Relaxed structures: Pm-3m Ba3SnO(110) on Fm-3m TiN(100)

2 cells of Ba3SnO(110) on 9 of TiN(100), with [1-1-1] along [011]; the film is strained by +1.1% and −4.7% in the plane and +1.3% along its normal. The learned potential PET-MAD placed the film on the substrate, for up to three pairs of terminations. DFT then relaxed up to 6 Å on each side of the interface, with the rest of the substrate held and the rest of the film rigid, and the same atoms of each slab alone.

The interface (18 Ba, 54 N, 6 O, 6 Sn and 54 Ti atoms), relaxed in r2SCAN+rVV10:
138
Lattice="-8.9787 0 0 -2.9929 -8.9787 0 0 0 38.4" pbc="T T F"
N -8.977 -5.986 7.178
N -5.984 -5.986 7.178
N -2.992 -5.986 7.178
N -8.977 -2.993 7.178
N -5.984 -2.993 7.178
N -2.992 -2.993 7.178
N -8.977 0 7.178
N -5.984 0 7.178
N -2.991 0 7.178
Ti -10.475 -7.485 7.36
Ti -7.482 -7.485 7.36
Ti -4.489 -7.485 7.36
Ti -7.482 -4.492 7.36
Ti -4.489 -4.492 7.36
Ti -1.496 -4.492 7.36
Ti -7.482 -1.499 7.36
Ti -4.489 -1.499 7.36
Ti -1.496 -1.499 7.36
N -10.475 -7.484 9.341
N -7.482 -7.484 9.341
N -4.49 -7.484 9.341
N -7.482 -4.491 9.341
N -4.49 -4.491 9.341
N -1.497 -4.491 9.341
N -7.483 -1.498 9.341
N -4.49 -1.498 9.341
N -1.497 -1.498 9.341
Ti -8.981 -5.988 9.361
Ti -5.988 -5.988 9.361
Ti -2.995 -5.988 9.361
Ti -8.981 -2.995 9.361
Ti -5.988 -2.995 9.361
Ti -2.995 -2.995 9.361
Ti -5.988 -0.002 9.361
Ti -2.995 -0.002 9.361
Ti -0.002 -0.002 9.361
Ti -10.478 -7.482 11.441
Ti -7.485 -7.482 11.441
Ti -4.492 -7.482 11.441
Ti -7.485 -4.49 11.441
Ti -4.492 -4.49 11.441
Ti -1.499 -4.49 11.441
Ti -7.485 -1.497 11.441
Ti -4.492 -1.497 11.441
Ti -1.499 -1.497 11.441
N -8.979 -5.987 11.471
N -5.986 -5.987 11.471
N -2.993 -5.987 11.471
N -8.979 -2.994 11.471
N -5.986 -2.994 11.471
N -2.993 -2.994 11.471
N -5.986 -0.001 11.471
N -2.993 -0.001 11.471
N -0.001 -0.001 11.471
N -10.477 -7.485 13.54
N -7.483 -7.485 13.547
N -4.492 -7.487 13.54
N -7.485 -4.49 13.534
N -4.492 -4.49 13.528
N -1.497 -4.49 13.541
N -7.485 -1.498 13.543
N -4.491 -1.497 13.545
Ti -8.98 -5.987 13.594
Ti -5.989 -5.987 13.586
Ti -2.996 -5.99 13.586
Ti -8.98 -2.99 13.598
Ti -5.988 -2.993 13.585
Ti -2.992 -2.993 13.597
N -1.498 -1.497 13.554
Ti -8.979 -0.005 13.598
Ti -5.989 -0.004 13.601
Ti -2.993 -0.002 13.605
Ti -4.492 -7.504 15.645
N -2.998 -5.991 15.642
Ti -7.488 -4.491 15.63
Ti -4.49 -4.488 15.62
Ti -1.497 -4.487 15.647
N -8.98 -8.976 15.692
Ti -10.48 -7.489 15.652
Ti -7.482 -7.491 15.654
N -8.98 -5.99 15.68
N -5.988 -5.993 15.681
N -8.98 -2.994 15.698
N -5.989 -2.995 15.656
N -2.993 -2.993 15.696
Ti -7.487 -1.49 15.653
Ti -4.489 -1.494 15.668
Ti -1.497 -1.496 15.678
N -2.995 -0.004 15.712
N -0.003 -0.004 15.712
Ti -8.962 -5.973 17.645
Ti -3.04 -5.996 17.585
Ti -6.006 -3.042 17.607
Ti -9 -8.955 17.666
Ti -5.979 -8.96 17.693
Ti -5.972 -5.973 17.663
Ti -8.955 -3.001 17.674
Ti -3.005 -3.029 17.671
Ti -8.963 -0.002 17.717
N -7.482 -4.494 17.836
N -4.493 -4.493 17.808
N -10.486 -7.465 17.863
N -7.483 -7.477 17.928
N -4.488 -7.478 17.852
N -1.506 -4.507 17.905
N -7.462 -1.513 17.868
N -4.501 -1.507 17.885
N -1.498 -1.506 17.955
Ba -2.082 -6.046 20.529
Ba -5.373 -1.805 20.553
Ba -1.613 -1.903 21.052
Ba -7.432 -6.944 21.263
O -3.478 -0.454 21.844
O -9.229 -5.208 21.973
Sn -4.708 -4.721 22.33
Sn -7.81 -0.168 22.265
Ba -7.888 -3.666 23.692
Ba -4.834 -8.083 23.911
Ba -10.592 -5.923 24.014
Ba -4.638 -1.437 23.991
Sn -7.805 -7.08 25.923
O -3.316 -7.08 25.923
Ba -4.812 -4.835 25.923
O -6.309 -2.59 25.923
Sn -1.819 -2.59 25.923
Ba -7.805 -0.346 25.923
Ba -10.649 -5.838 27.69
Ba -4.664 -1.349 27.69
Ba -4.759 -8.111 28.025
Ba -7.752 -3.621 28.025
Sn -4.751 -4.72 29.616
Sn -7.744 -0.231 29.616
O -9.528 -5.074 29.896
O -3.542 -0.585 29.896
Ba -7.654 -6.94 30.069
Ba -1.668 -2.451 30.069
Ba -2.248 -6.227 31.332
Ba -5.241 -1.738 31.332

The strained slab of Pm-3m Ba3SnO(110) alone (18 Ba, 6 O and 6 Sn atoms), relaxed in r2SCAN+rVV10:
30
Lattice="-8.9787 0 0 -2.9929 -8.9787 0 0 0 24" pbc="T T F"
Ba -2.238 -6.27 6.561
Ba -5.221 -1.775 6.564
Ba -7.604 -6.954 7.908
Ba -1.611 -2.477 7.907
O -9.511 -5.132 8.012
O -3.516 -0.642 8.018
Sn -4.719 -4.737 8.346
Sn -7.709 -0.249 8.346
Ba -4.749 -8.156 10.004
Ba -7.738 -3.662 10.017
Ba -10.648 -5.898 10.179
Ba -4.658 -1.406 10.179
Sn -7.787 -7.11 12.018
O -3.297 -7.11 12.018
Ba -4.794 -4.865 12.018
O -6.29 -2.62 12.018
Sn -1.801 -2.62 12.018
Ba -7.787 -0.376 12.018
Ba -10.631 -5.868 13.786
Ba -4.645 -1.379 13.786
Ba -4.741 -8.14 14.121
Ba -7.734 -3.651 14.121
Sn -4.733 -4.75 15.712
Sn -7.726 -0.261 15.712
O -9.51 -5.104 15.991
O -3.524 -0.615 15.991
Ba -7.636 -6.97 16.165
Ba -1.65 -2.481 16.165
Ba -2.229 -6.257 17.427
Ba -5.222 -1.768 17.427
